Relaxed structures: Fm-3m Ag(111) on Pna21 CdP2(100)

15 cells of Ag(111) on 4 of CdP2(100), with [31-4] along [001]; the film is strained by +4.6% and −1.3% in the plane and −1.0% along its normal. The learned potential PET-MAD placed the film on the substrate, for up to three pairs of terminations. DFT then relaxed up to 6 Å on each side of the interface, with the rest of the substrate held and the rest of the film rigid, and the same atoms of each slab alone.

The interface (Ag75Cd32P64), relaxed in r2SCAN+rVV10:
171
Lattice="10.3401 0 0 0 10.8047 0 0 0 43.2" pbc="T T F"
P 4.522 2.499 7.03
P 9.692 2.499 7.03
P 4.522 7.901 7.03
P 9.692 7.901 7.03
Cd 2.795 0.645 7.316
Cd 7.965 0.645 7.316
Cd 2.795 6.047 7.316
Cd 7.965 6.047 7.316
P 3.411 3.843 8.323
P 8.581 3.843 8.323
P 3.411 9.245 8.323
P 8.581 9.245 8.323
P 0.71 1.497 8.475
P 5.88 1.497 8.475
P 0.71 6.899 8.475
P 5.88 6.899 8.475
P 1.788 3.017 9.581
P 6.958 3.017 9.581
P 1.788 8.42 9.581
P 6.958 8.42 9.581
Cd 0.014 4.845 9.921
Cd 5.185 4.845 9.921
Cd 0.014 10.248 9.921
Cd 5.185 10.248 9.921
Cd 2.588 2.16 11.815
Cd 7.758 2.16 11.815
Cd 2.588 7.562 11.815
Cd 7.758 7.562 11.815
P 4.375 0.318 12.15
P 9.545 0.318 12.15
P 4.375 5.72 12.15
P 9.545 5.72 12.15
P 3.357 4.176 13.273
P 8.527 4.176 13.273
P 3.357 9.579 13.273
P 8.527 9.579 13.273
P 0.772 1.226 13.398
P 5.942 1.226 13.398
P 0.772 6.628 13.398
P 5.942 6.628 13.398
P 1.79 5.085 14.521
P 6.96 5.085 14.521
P 1.79 10.487 14.521
P 6.96 10.487 14.521
Cd 0.003 3.242 14.856
Cd 5.173 3.242 14.856
Cd 0.003 8.645 14.856
Cd 5.173 8.645 14.856
Cd 2.588 0.541 16.774
Cd 7.758 0.541 16.774
Cd 2.588 5.944 16.774
Cd 7.758 5.944 16.774
P 4.375 2.384 17.109
P 9.545 2.384 17.109
P 4.375 7.786 17.109
P 9.545 7.786 17.109
P 3.357 3.927 18.233
P 8.527 3.927 18.233
P 3.357 9.33 18.233
P 8.527 9.33 18.233
P 0.772 1.475 18.357
P 5.942 1.475 18.357
P 0.772 6.878 18.357
P 5.942 6.878 18.357
P 1.79 3.019 19.481
P 6.96 3.019 19.481
P 1.79 8.421 19.481
P 6.96 8.421 19.481
Cd 0.003 4.861 19.816
Cd 5.173 4.861 19.816
Cd 0.003 10.264 19.816
Cd 5.173 10.264 19.816
Cd 2.601 2.151 21.733
Cd 7.744 2.183 21.749
Cd 2.653 7.541 21.687
Cd 7.764 7.555 21.711
P 9.542 5.71 22.023
P 4.376 0.317 22.075
P 9.518 0.322 22.059
P 4.438 5.718 22.077
P 3.359 4.198 23.186
P 8.562 4.178 23.201
P 0.797 6.617 23.219
P 3.349 9.544 23.158
P 8.388 9.638 23.159
P 0.817 1.113 23.296
P 5.913 1.269 23.329
P 6.011 6.615 23.327
P 1.83 5.162 24.451
P 1.778 10.368 24.48
Cd 0.12 3.154 24.622
P 7.18 5.237 24.553
Cd 10.114 8.497 24.624
P 6.978 10.632 24.56
Cd 5.21 3.328 24.712
Cd 5.128 8.574 24.707
Ag 7.556 1.309 26.737
Ag 8.917 6.396 26.724
Ag 2.737 10.727 26.818
Ag 10.313 0.691 26.885
Ag 1.993 2.774 26.934
Ag 6.81 4.17 26.934
Ag 4.068 4.907 26.929
Ag 1.359 5.695 26.907
Ag 6.171 7.092 26.941
Ag 3.444 7.806 26.94
Ag 8.313 9.212 26.891
Ag 5.52 9.993 27.017
Ag 4.753 2.007 27.055
Ag 9.537 3.506 27.115
Ag 0.71 8.524 27.126
Ag 8.685 0.049 29.185
Ag 3.146 1.467 29.245
Ag 7.934 2.882 29.246
Ag 2.466 4.373 29.248
Ag 10.08 5.161 29.229
Ag 7.343 5.796 29.201
Ag 4.58 6.519 29.238
Ag 9.35 7.951 29.247
Ag 3.835 9.451 29.223
Ag 5.954 0.77 29.258
Ag 0.409 2.211 29.277
Ag 5.226 3.684 29.266
Ag 1.84 7.232 29.274
Ag 6.637 8.688 29.258
Ag 1.109 10.191 29.257
Ag 4.307 0.226 31.55
Ag 1.55 0.947 31.55
Ag 9.132 1.667 31.55
Ag 6.375 2.387 31.55
Ag 3.618 3.108 31.55
Ag 0.86 3.828 31.55
Ag 8.443 4.548 31.55
Ag 5.686 5.269 31.55
Ag 2.928 5.989 31.55
Ag 0.171 6.709 31.55
Ag 7.754 7.43 31.55
Ag 4.996 8.15 31.55
Ag 2.239 8.87 31.55
Ag 9.822 9.591 31.55
Ag 7.064 10.311 31.55
Ag 10.279 0.396 33.857
Ag 7.521 1.116 33.857
Ag 4.764 1.837 33.857
Ag 2.006 2.557 33.857
Ag 9.589 3.277 33.857
Ag 6.832 3.998 33.857
Ag 4.074 4.718 33.857
Ag 1.317 5.438 33.857
Ag 8.9 6.159 33.857
Ag 6.143 6.879 33.857
Ag 3.385 7.599 33.857
Ag 0.628 8.319 33.857
Ag 8.21 9.04 33.857
Ag 5.453 9.76 33.857
Ag 2.696 10.48 33.857
Ag 5.91 0.567 36.178
Ag 3.153 1.287 36.178
Ag 0.395 2.007 36.178
Ag 7.978 2.728 36.178
Ag 5.221 3.448 36.178
Ag 2.463 4.168 36.178
Ag 10.046 4.889 36.178
Ag 7.289 5.609 36.178
Ag 4.532 6.329 36.178
Ag 1.774 7.05 36.178
Ag 9.357 7.77 36.178
Ag 6.6 8.49 36.178
Ag 3.842 9.21 36.178
Ag 1.085 9.931 36.178
Ag 8.668 10.651 36.178

The strained slab of Fm-3m Ag(111) alone (Ag75), relaxed in r2SCAN+rVV10:
75
Lattice="10.3401 0 0 0 10.8047 0 0 0 22.4" pbc="T T F"
Ag 10.306 0.588 6.609
Ag 7.549 1.307 6.609
Ag 4.791 2.026 6.609
Ag 2.034 2.748 6.609
Ag 9.617 3.469 6.609
Ag 6.859 4.188 6.609
Ag 4.102 4.908 6.609
Ag 1.345 5.629 6.609
Ag 8.928 6.35 6.609
Ag 6.17 7.068 6.609
Ag 3.413 7.79 6.61
Ag 0.656 8.511 6.609
Ag 8.238 9.231 6.609
Ag 5.481 9.95 6.609
Ag 2.723 10.671 6.609
Ag 8.693 0.04 8.906
Ag 5.936 0.76 8.906
Ag 3.178 1.481 8.906
Ag 0.421 2.202 8.906
Ag 8.004 2.921 8.906
Ag 5.246 3.641 8.905
Ag 2.489 4.363 8.906
Ag 10.072 5.083 8.906
Ag 7.314 5.802 8.905
Ag 4.557 6.523 8.906
Ag 1.8 7.244 8.905
Ag 9.383 7.964 8.906
Ag 6.625 8.683 8.905
Ag 3.868 9.405 8.906
Ag 1.11 10.125 8.906
Ag 4.32 0.215 11.205
Ag 1.563 0.935 11.205
Ag 9.146 1.656 11.205
Ag 6.388 2.376 11.205
Ag 3.631 3.096 11.205
Ag 0.874 3.817 11.205
Ag 8.456 4.537 11.205
Ag 5.699 5.257 11.205
Ag 2.942 5.977 11.205
Ag 0.184 6.698 11.205
Ag 7.767 7.418 11.205
Ag 5.01 8.138 11.205
Ag 2.252 8.859 11.205
Ag 9.835 9.579 11.205
Ag 7.078 10.299 11.205
Ag 10.292 0.384 13.511
Ag 7.535 1.105 13.511
Ag 4.777 1.825 13.511
Ag 2.02 2.545 13.511
Ag 9.603 3.266 13.511
Ag 6.845 3.986 13.511
Ag 4.088 4.706 13.511
Ag 1.331 5.427 13.511
Ag 8.913 6.147 13.511
Ag 6.156 6.867 13.511
Ag 3.398 7.588 13.511
Ag 0.641 8.308 13.511
Ag 8.224 9.028 13.511
Ag 5.467 9.748 13.511
Ag 2.709 10.469 13.511
Ag 5.924 0.555 15.832
Ag 3.166 1.276 15.832
Ag 0.409 1.996 15.832
Ag 7.992 2.716 15.832
Ag 5.234 3.436 15.832
Ag 2.477 4.157 15.832
Ag 10.06 4.877 15.832
Ag 7.302 5.597 15.832
Ag 4.545 6.318 15.832
Ag 1.788 7.038 15.832
Ag 9.37 7.758 15.832
Ag 6.613 8.479 15.832
Ag 3.856 9.199 15.832
Ag 1.098 9.919 15.832
Ag 8.681 10.64 15.832
